Relaxed crystal structures

Ca2Rh2Zn (C2/c), relaxed in r2SCAN:
{"group": "C2/c", "cell": {"a": 9.774, "b": 5.558, "c": 7.695, "beta": 103.46}, "sites": [["Ca", "8f", 0.148, 0.1408, 0.1465], ["Rh", "8f", 0.133, 0.3574, 0.5078], ["Zn", "4e", 0, 0.6129, 0.25]]}

Ca2ZnGa2 (Cmcm), relaxed in r2SCAN:
{"group": "Cmcm", "cell": {"a": 3.841, "b": 27.029, "c": 4.43}, "sites": [["Ca", "4c", 0, 0.4281, 0.25], ["Ca", "4c", 0, 0.7063, 0.25], ["Ga", "4c", 0, 0.0248, 0.25], ["Zn", "4c", 0, 0.1182, 0.25], ["Ga", "4c", 0, 0.8322, 0.25]]}

Li2ZnGa2 (R-3m), relaxed in r2SCAN:
{"group": "R-3m", "cell": {"a": 4.326, "c": 13.923}, "sites": [["Zn", "3a", 0, 0, 0], ["Li", "6c", 0, 0, 0.2023], ["Ga", "6c", 0, 0, 0.4042]]}

Li2Cd2Zn (R-3m), relaxed in r2SCAN:
{"group": "R-3m", "cell": {"a": 4.566, "c": 14.23}, "sites": [["Zn", "3a", 0, 0, 0], ["Li", "6c", 0, 0, 0.1971], ["Cd", "6c", 0, 0, 0.3972]]}

Mg2Hg2Zn (P4/m), relaxed in r2SCAN:
{"group": "P4/m", "cell": {"a": 7.515, "c": 3.461}, "sites": [["Zn", "1a", 0, 0, 0], ["Zn", "1d", 0.5, 0.5, 0.5], ["Mg", "4j", 0.4068, 0.2027, 0], ["Hg", "4k", 0.1043, 0.2925, 0.5]]}

Li2Cd2Zn (P4/m), relaxed in r2SCAN:
{"group": "P4/m", "cell": {"a": 7.222, "c": 3.266}, "sites": [["Zn", "1a", 0, 0, 0], ["Zn", "1d", 0.5, 0.5, 0.5], ["Li", "4j", 0.4027, 0.2166, 0], ["Cd", "4k", 0.0962, 0.3056, 0.5]]}

Li2ZnAl2 (R-3m), relaxed in r2SCAN:
{"group": "R-3m", "cell": {"a": 4.354, "c": 13.727}, "sites": [["Zn", "3a", 0, 0, 0], ["Li", "6c", 0, 0, 0.1946], ["Al", "6c", 0, 0, 0.3977]]}

Mg2ZnGa2 (I4/mmm), relaxed in r2SCAN:
{"group": "I4/mmm", "cell": {"a": 2.984, "c": 20.176}, "sites": [["Zn", "2a", 0, 0, 0], ["Mg", "4e", 0, 0, 0.4045], ["Ga", "4e", 0, 0, 0.2011]]}

Li2ZnIn2 (R-3m), relaxed in r2SCAN:
{"group": "R-3m", "cell": {"a": 4.626, "c": 15.172}, "sites": [["Zn", "3a", 0, 0, 0], ["Li", "6c", 0, 0, 0.1941], ["In", "6c", 0, 0, 0.4006]]}

Li2Cd2Zn (R-3m), relaxed in PBEsol:
{"group": "R-3m", "cell": {"a": 4.526, "c": 14.094}, "sites": [["Zn", "3a", 0, 0, 0], ["Li", "6c", 0, 0, 0.1971], ["Cd", "6c", 0, 0, 0.3973]]}

Ca2Mg2Zn (I4/mmm), relaxed in PBEsol:
{"group": "I4/mmm", "cell": {"a": 3.641, "c": 19.457}, "sites": [["Zn", "2a", 0, 0, 0], ["Ca", "4e", 0, 0, 0.4101], ["Mg", "4e", 0, 0, 0.2066]]}

Li2ZnIn2 (I41/amd), relaxed in r2SCAN:
{"group": "I4_1/amd", "origin": 1, "cell": {"a": 4.545, "c": 19.429}, "sites": [["Zn", "4a", 0, 0, 0], ["In", "8e", 0, 0, 0.3236], ["Li", "8e", 0, 0, 0.1728]]}

Li2Hg2Zn (P4/m), relaxed in r2SCAN:
{"group": "P4/m", "cell": {"a": 6.927, "c": 3.602}, "sites": [["Zn", "1a", 0, 0, 0], ["Zn", "1d", 0.5, 0.5, 0.5], ["Li", "4j", 0.3988, 0.2013, 0], ["Hg", "4k", 0.1156, 0.3076, 0.5]]}

Li2ZnIn2 (P4/m), relaxed in r2SCAN:
{"group": "P4/m", "cell": {"a": 7.019, "c": 3.768}, "sites": [["Zn", "1a", 0, 0, 0], ["Zn", "1d", 0.5, 0.5, 0.5], ["Li", "4j", 0.3994, 0.2113, 0], ["In", "4k", 0.107, 0.3024, 0.5]]}
